Relaxed structures: Pbam Pb3O4(100) on Fd-3m Ge(110)

2 cells of Pb3O4(100) on 3 of Ge(110), with [001] along [1-1-2]; the film is strained by +0.8% and −0.8% in the plane and +0.0% along its normal. The learned potential PET-MAD placed the film on the substrate, for up to three pairs of terminations. DFT then relaxed up to 6 Å on each side of the interface, with the rest of the substrate held and the rest of the film rigid, and the same atoms of each slab alone.

The strained slab of Pbam Pb3O4(100) alone (56 O and 42 Pb atoms), relaxed in r2SCAN+rVV10:
98
Lattice="4.0008 5.658 0 -8.0016 5.658 0 0 0 35.84" pbc="T T F"
O 0.394 2.128 6.715
O 2.394 4.957 6.715
O -6.278 4.724 6.77
O -4.278 7.553 6.77
Pb -1.31 3.333 7.723
Pb -7.848 5.834 7.65
Pb 0.69 6.162 7.723
Pb -5.848 8.663 7.65
Pb -4.422 5.533 7.762
Pb -2.421 8.362 7.762
O -1.42 1.289 8.744
O 0.58 4.118 8.744
O -6.08 6.706 8.831
O -4.08 9.535 8.831
O -2.08 3.879 10.007
O -0.08 6.708 10.007
O -5.356 4.073 10.108
O -3.356 6.902 10.108
Pb -0.29 2.614 11.07
Pb -3.805 2.977 11.111
Pb 1.711 5.443 11.07
Pb -1.805 5.806 11.111
Pb -5.318 6.167 11.16
Pb -3.318 8.996 11.16
O -2.246 1.877 12.114
O -0.246 4.706 12.114
O -3.517 4.895 12.219
O -1.517 7.724 12.219
O 0.487 2.053 13.399
O 2.487 4.882 13.399
O -6.245 4.702 13.508
O -4.245 7.531 13.508
Pb -1.314 3.331 14.459
Pb -7.801 5.799 14.513
Pb 0.687 6.16 14.459
Pb -5.801 8.628 14.513
Pb -4.288 5.44 14.569
Pb -2.288 8.269 14.569
O -1.355 1.239 15.518
O 0.646 4.068 15.518
O -6.083 6.712 15.626
O -4.082 9.541 15.626
O -2.082 3.891 16.806
O -0.082 6.72 16.806
O -5.356 4.073 16.91
O -3.356 6.902 16.91
Pb -0.287 2.614 17.862
Pb -3.8 2.976 17.919
Pb 1.713 5.443 17.862
Pb -1.8 5.805 17.919
Pb -5.313 6.165 17.968
Pb -3.313 8.994 17.968
O -2.246 1.877 18.924
O -0.246 4.706 18.924
O -3.517 4.895 19.029
O -1.517 7.724 19.029
O 0.487 2.053 20.209
O 2.487 4.882 20.209
O -6.245 4.702 20.318
O -4.245 7.531 20.318
Pb -1.314 3.331 21.269
Pb -7.801 5.799 21.323
Pb 0.687 6.16 21.269
Pb -5.801 8.628 21.323
Pb -4.288 5.44 21.379
Pb -2.288 8.269 21.379
O -1.355 1.239 22.328
O 0.646 4.068 22.328
O -6.083 6.712 22.436
O -4.082 9.541 22.436
O -2.082 3.891 23.616
O -0.082 6.72 23.616
O -5.356 4.073 23.72
O -3.356 6.902 23.72
Pb -0.272 2.608 24.706
Pb -3.793 2.976 24.719
Pb 1.729 5.437 24.706
Pb -1.792 5.805 24.719
Pb -5.321 6.171 24.75
Pb -3.32 9 24.75
O -2.248 1.883 25.739
O -0.248 4.712 25.739
O -3.517 4.9 25.832
O -1.516 7.729 25.832
O 0.481 2.069 27.027
O 2.481 4.898 27.027
O -6.185 4.664 27.088
O -4.185 7.493 27.088
Pb -1.186 3.243 28.097
Pb -4.276 5.435 28.082
Pb 0.814 6.072 28.097
Pb -2.276 8.264 28.082
Pb -7.751 5.768 28.214
Pb -5.751 8.597 28.214
O -1.331 1.225 29.083
O 0.67 4.054 29.083
O -5.982 6.638 29.129
O -3.981 9.467 29.129
